Relaxed crystal structures

Mn2Os2O7 (I4122), relaxed in r2SCAN+U:
{"group": "I4_122", "cell": {"a": 7.103, "c": 10.017}, "sites": [["Mn", "8f", 0.9838, 0.25, 0.125], ["Os", "8f", 0.5006, 0.25, 0.125], ["O", "4a", 0, 0, 0], ["O", "8c", 0, 0, 0.2994], ["O", "8d", 0.3104, 0.3104, 0], ["O", "8e", 0.2904, 0.7096, 0]]}

Mn3CrO6 (Ia-3), relaxed in r2SCAN:
{"group": "Ia-3", "cell": {"a": 9.37}, "sites": [["Cr", "8b", 0.25, 0.25, 0.25], ["Mn", "24d", 0.9656, 0, 0.25], ["O", "48e", 0.3766, 0.1675, 0.3969]]}

Mn7HfO12 (Pa-3), relaxed in r2SCAN+U:
{"group": "Pa-3", "cell": {"a": 9.629}, "sites": [["Mn", "4a", 0, 0, 0], ["Hf", "4b", 0.5, 0.5, 0.5], ["Mn", "24d", 0.2869, -0.0028, 0.2515], ["O", "24d", 0.1286, 0.1523, 0.9152], ["O", "24d", 0.6294, 0.65, 0.4188]]}

Mn3AlO6 (Ia-3), relaxed in r2SCAN+U:
{"group": "Ia-3", "cell": {"a": 9.291}, "sites": [["Al", "8b", 0.25, 0.25, 0.25], ["Mn", "24d", 0.9654, 0, 0.25], ["O", "48e", 0.3736, 0.1709, 0.3944]]}
